Relaxed structures: Pnma CoB(110) on Pnma YScO3(001)

2 cells of CoB(110) on 1 of YScO3(001), with [1-10] along [100]; the film is strained by +1.7% and −3.8% in the plane and +0.8% along its normal. The learned potential PET-MAD placed the film on the substrate, for up to three pairs of terminations. DFT then relaxed up to 6 Å on each side of the interface, with the rest of the substrate held and the rest of the film rigid, and the same atoms of each slab alone.

The interface (32 B, 32 Co, 42 O, 14 Sc and 14 Y atoms), relaxed in r2SCAN+rVV10:
134
Lattice="5.7148 0 0 0 7.8883 0 0 0 43.2" pbc="T T F"
O 2.092 0.181 7.094
O 2.09 3.762 7.091
O 0.326 5.915 7.36
Y 3.076 1.974 7.831
Sc 0.224 3.983 7.875
Y 2.609 5.918 7.862
Sc 0.224 7.848 7.88
O 5.346 1.972 8.127
O 4.062 4.486 8.947
O 4.067 7.343 8.95
O 1.082 4.363 9.638
O 1.086 7.458 9.637
O 2.532 1.971 9.906
Y 5.357 5.912 10.416
Sc 2.9 3.961 10.582
Sc 2.902 7.87 10.583
Y 0.382 1.973 10.693
O 3.196 5.916 11.284
O 4.611 0.572 11.622
O 4.612 3.376 11.622
O 1.756 0.532 12.255
O 1.756 3.413 12.255
O 0.326 5.916 12.578
Y 3.221 1.972 13.178
Sc 0 0 13.28
Sc 0 3.944 13.28
Y 2.494 5.916 13.383
O 5.389 1.972 13.982
O 3.959 4.476 14.305
O 3.959 7.357 14.305
O 1.102 4.476 14.963
O 1.102 7.357 14.963
O 2.531 1.972 15.286
Y 5.351 5.916 15.886
Sc 2.857 0 15.988
Sc 2.857 3.944 15.988
Y 0.364 1.972 16.091
O 3.183 5.916 16.691
O 4.613 0.532 17.014
O 4.613 3.413 17.014
O 1.756 0.532 17.672
O 1.756 3.413 17.672
O 0.326 5.916 17.995
Y 3.221 1.972 18.594
Sc 0 0 18.697
Sc 0 3.944 18.697
Y 2.494 5.916 18.799
O 5.389 1.972 19.399
O 3.959 4.476 19.722
O 3.959 7.357 19.722
O 1.169 7.367 20.333
O 1.181 4.474 20.364
O 2.568 2.001 20.76
Y 5.345 5.936 21.236
Y 0.385 1.948 21.432
Sc 2.867 0.019 21.453
Sc 2.912 3.953 21.472
O 4.778 0.332 22.132
O 4.871 3.658 22.206
O 3.18 5.929 22.159
O 1.635 0.658 23.106
O 1.956 3.562 23.432
O 0.409 5.963 23.383
Sc 0.011 4 23.934
Sc 5.535 7.86 23.919
Y 2.466 5.92 24.268
O 5.042 2.025 24.444
Y 2.705 1.788 24.709
O 3.67 7.655 24.698
O 4.296 4.923 25.072
B 5.243 1.81 25.855
B 4.965 5.614 26.113
Co 4.477 7.661 26.464
Co 4.502 3.663 26.632
Co 0.956 0.768 26.824
Co 0.947 4.723 26.902
B 0.455 6.666 26.859
B 0.466 2.713 27.016
B 2.846 0.735 27.324
B 2.842 4.69 27.356
Co 2.3 2.722 27.704
Co 2.276 6.675 27.697
Co 4.531 1.7 28.024
Co 4.516 5.672 28.08
B 3.9 7.648 28.435
B 3.884 3.708 28.491
B 0.757 1.735 28.625
B 0.75 5.701 28.635
Co 0.14 3.659 29.006
Co 0.136 7.62 28.969
Co 2.389 0.761 29.387
Co 2.372 4.714 29.411
B 1.791 2.715 29.771
B 1.786 6.679 29.765
B 4.375 0.751 29.927
B 4.364 4.693 29.954
Co 3.776 2.732 30.307
Co 3.771 6.689 30.309
Co 0.293 1.707 30.715
Co 0.285 5.659 30.708
B 5.422 3.707 31.089
B 5.422 7.651 31.089
B 2.279 1.732 31.262
B 2.279 5.676 31.262
Co 1.663 3.694 31.647
Co 1.663 7.638 31.647
Co 3.924 0.754 31.996
Co 3.924 4.698 31.996
B 3.323 2.704 32.386
B 3.323 6.648 32.386
B 0.144 0.748 32.595
B 0.144 4.692 32.595
Co 5.261 2.728 32.956
Co 5.261 6.673 32.956
Co 1.815 1.705 33.288
Co 1.815 5.649 33.288
B 1.197 3.727 33.692
B 1.197 7.671 33.692
B 3.768 1.728 33.917
B 3.768 5.672 33.917
Co 3.171 3.685 34.212
Co 3.171 7.629 34.212
Co 5.394 0.772 34.631
Co 5.394 4.716 34.631
B 4.803 2.745 35.092
B 4.803 6.689 35.092
B 1.538 0.77 35.33
B 1.538 4.715 35.33
Co 1.036 2.766 35.391
Co 1.036 6.71 35.391
Co 3.19 1.718 35.82
Co 3.19 5.662 35.82
B 2.685 3.641 36.151
B 2.685 7.586 36.151

The strained slab of Pnma CoB(110) alone (32 B and 32 Co atoms), relaxed in r2SCAN+rVV10:
64
Lattice="5.7148 0 0 0 7.8883 0 0 0 23.04" pbc="T T F"
B 4.962 1.727 6.489
B 4.962 5.671 6.489
Co 4.42 3.736 6.796
Co 4.42 7.68 6.797
Co 0.86 0.823 7.25
Co 0.86 4.767 7.25
B 0.368 2.782 7.34
B 0.368 6.726 7.34
B 2.805 0.767 7.65
B 2.805 4.712 7.65
Co 2.239 2.743 8.054
Co 2.239 6.687 8.054
Co 4.482 1.72 8.403
Co 4.482 5.664 8.403
B 3.883 3.713 8.752
B 3.883 7.657 8.752
B 0.724 1.766 8.997
B 0.724 5.71 8.997
Co 0.116 3.686 9.365
Co 0.116 7.63 9.365
Co 2.376 0.78 9.724
Co 2.376 4.724 9.724
B 1.778 2.74 10.113
B 1.778 6.684 10.113
B 4.343 0.76 10.292
B 4.343 4.704 10.292
Co 3.747 2.759 10.646
Co 3.747 6.703 10.646
Co 0.271 1.734 11.06
Co 0.271 5.678 11.06
B 5.398 3.726 11.435
B 5.398 7.67 11.435
B 2.255 1.752 11.609
B 2.255 5.696 11.609
Co 1.639 3.713 11.994
Co 1.639 7.657 11.994
Co 3.9 0.773 12.343
Co 3.9 4.717 12.343
B 3.299 2.724 12.732
B 3.299 6.668 12.732
B 0.12 0.767 12.942
B 0.12 4.712 12.942
Co 5.237 2.748 13.302
Co 5.237 6.692 13.302
Co 1.791 1.724 13.634
Co 1.791 5.668 13.634
B 1.173 3.747 14.038
B 1.173 7.691 14.038
B 3.744 1.748 14.264
B 3.744 5.692 14.264
Co 3.147 3.705 14.559
Co 3.147 7.649 14.559
Co 5.37 0.792 14.978
Co 5.37 4.736 14.978
B 4.779 2.765 15.438
B 4.779 6.709 15.438
B 1.514 0.79 15.677
Co 1.012 2.785 15.738
B 1.514 4.734 15.677
Co 1.012 6.729 15.738
Co 3.166 1.738 16.167
Co 3.166 5.682 16.167
B 2.661 3.661 16.498
B 2.661 7.605 16.498

The interface (32 B, 32 Co, 42 O, 14 Sc and 14 Y atoms), relaxed in r2SCAN+rVV10:
134
Lattice="5.7148 0 0 0 7.8883 0 0 0 43.2" pbc="T T F"
O 2.092 0.181 7.215
O 2.09 3.762 7.211
O 0.326 5.915 7.48
Y 3.076 1.974 7.951
Sc 0.224 3.983 7.995
Y 2.609 5.918 7.983
Sc 0.224 7.848 8.001
O 5.346 1.972 8.247
O 4.062 4.486 9.068
O 4.067 7.343 9.07
O 1.082 4.363 9.758
O 1.086 7.458 9.758
O 2.532 1.971 10.026
Y 5.357 5.912 10.536
Sc 2.9 3.961 10.703
Sc 2.902 7.87 10.703
Y 0.382 1.973 10.813
O 3.196 5.916 11.404
O 4.611 0.572 11.742
O 4.612 3.376 11.742
O 1.756 0.532 12.375
O 1.756 3.413 12.375
O 0.326 5.916 12.698
Y 3.221 1.972 13.298
Sc 0 0 13.4
Sc 0 3.944 13.4
Y 2.494 5.916 13.503
O 5.389 1.972 14.102
O 3.959 4.476 14.426
O 3.959 7.357 14.426
O 1.102 4.476 15.084
O 1.102 7.357 15.084
O 2.531 1.972 15.407
Y 5.351 5.916 16.006
Sc 2.857 0 16.109
Sc 2.857 3.944 16.109
Y 0.364 1.972 16.211
O 3.183 5.916 16.811
O 4.613 0.532 17.134
O 4.613 3.413 17.134
O 1.756 0.532 17.792
O 1.756 3.413 17.792
O 0.326 5.916 18.115
Y 3.221 1.972 18.715
Sc 0 0 18.817
Sc 0 3.944 18.817
Y 2.494 5.916 18.92
O 5.389 1.972 19.519
O 3.959 4.476 19.843
O 3.959 7.357 19.843
O 1.173 4.487 20.468
O 1.161 7.357 20.462
O 2.55 1.986 20.889
Y 5.354 5.92 21.408
Sc 2.874 0.006 21.538
Sc 2.895 3.95 21.54
Y 0.349 1.949 21.601
O 4.779 0.277 22.307
O 4.826 3.677 22.329
O 3.165 5.926 22.266
O 1.718 0.556 23.265
O 1.872 3.549 23.404
O 0.352 5.924 23.584
Sc 5.688 3.919 24.128
Sc 5.621 7.885 24.109
Y 2.491 5.877 24.332
O 5.083 1.981 24.395
Y 2.874 1.945 24.581
O 3.686 7.675 25.044
O 3.98 4.402 25.266
Co 5.17 1.792 26.338
B 4.348 7.665 26.336
Co 5.087 5.703 26.357
B 4.358 3.694 26.489
B 1.295 1.766 26.764
B 1.265 5.709 26.78
Co 0.715 3.76 27.138
Co 0.675 7.643 27.052
Co 2.887 2.687 27.469
Co 2.891 6.621 27.526
B 2.321 0.721 27.723
B 2.333 4.695 27.752
B 4.826 2.752 28.038
B 4.822 6.683 28.016
Co 4.231 0.721 28.324
Co 4.233 4.659 28.403
Co 0.766 1.748 28.738
Co 0.782 5.725 28.8
B 0.161 7.67 29.144
B 0.179 3.726 29.162
B 2.742 1.728 29.319
B 2.74 5.68 29.339
Co 2.14 3.729 29.685
Co 2.132 7.695 29.694
Co 4.381 2.705 30.088
Co 4.37 6.662 30.084
B 3.789 0.756 30.455
B 3.784 4.693 30.473
B 0.646 2.726 30.643
B 0.634 6.682 30.652
Co 0.056 0.747 31.024
Co 0.056 4.691 31.024
Co 2.294 1.765 31.406
Co 2.294 5.709 31.406
B 1.69 3.719 31.771
B 1.69 7.663 31.771
B 4.266 1.743 31.953
B 4.266 5.687 31.953
Co 3.651 3.733 32.328
Co 3.651 7.677 32.328
Co 0.183 2.715 32.706
Co 0.183 6.659 32.706
B 5.299 0.763 33.108
B 5.299 4.707 33.108
B 2.126 2.749 33.265
B 2.126 6.693 33.265
Co 1.521 0.757 33.601
Co 1.521 4.701 33.601
Co 3.816 1.791 34
Co 3.816 5.735 34
B 3.207 3.746 34.362
B 3.207 7.69 34.362
B 5.689 1.744 34.757
B 5.689 5.689 34.757
Co 5.159 3.74 34.95
Co 5.159 7.684 34.95
Co 1.646 2.719 35.255
Co 1.646 6.663 35.255
B 1.096 0.73 35.671
B 1.096 4.674 35.671
B 3.559 2.764 35.841
B 3.559 6.708 35.841
Co 2.987 0.784 36.024
Co 2.987 4.728 36.024

The strained slab of Pnma CoB(110) alone (32 B and 32 Co atoms), relaxed in r2SCAN+rVV10:
64
Lattice="5.7148 0 0 0 7.8883 0 0 0 23.04" pbc="T T F"
Co 4.971 1.706 6.663
Co 4.971 5.651 6.663
B 4.408 3.68 6.882
B 4.408 7.625 6.882
B 1.151 1.764 7.044
B 1.151 5.708 7.044
Co 0.616 3.714 7.457
Co 0.616 7.658 7.457
Co 2.809 2.702 7.761
Co 2.809 6.647 7.761
B 2.299 0.767 7.938
B 2.299 4.711 7.938
B 4.774 2.693 8.354
B 4.774 6.637 8.354
Co 4.183 0.72 8.707
Co 4.183 4.664 8.707
Co 0.751 1.763 9.108
Co 0.751 5.707 9.108
B 0.141 3.714 9.465
B 0.141 7.658 9.465
B 2.701 1.754 9.612
B 2.701 5.698 9.612
Co 2.096 3.749 9.987
Co 2.096 7.693 9.987
Co 4.335 2.722 10.401
Co 4.335 6.666 10.401
B 3.736 0.763 10.773
B 3.736 4.707 10.773
B 0.6 2.738 10.96
B 0.6 6.682 10.96
Co 0.01 0.751 11.333
Co 0.01 4.695 11.333
Co 2.248 1.77 11.715
Co 2.248 5.714 11.715
B 1.644 3.723 12.079
B 1.644 7.667 12.079
B 4.22 1.747 12.262
B 4.22 5.691 12.262
Co 3.605 3.737 12.636
Co 3.605 7.681 12.636
Co 0.138 2.719 13.015
Co 0.138 6.663 13.015
B 5.253 0.767 13.417
B 5.253 4.711 13.417
B 2.081 2.753 13.574
B 2.081 6.697 13.574
Co 1.475 0.761 13.91
Co 1.475 4.705 13.91
Co 3.77 1.795 14.309
Co 3.77 5.74 14.309
B 3.161 3.75 14.671
B 3.161 7.694 14.671
B 5.644 1.748 15.066
B 5.644 5.693 15.066
Co 5.113 3.744 15.259
Co 5.113 7.688 15.259
Co 1.601 2.723 15.564
Co 1.601 6.667 15.564
B 1.05 0.734 15.98
B 1.05 4.678 15.98
B 3.513 2.768 16.15
B 3.513 6.713 16.15
Co 2.941 0.788 16.333
Co 2.941 4.732 16.333
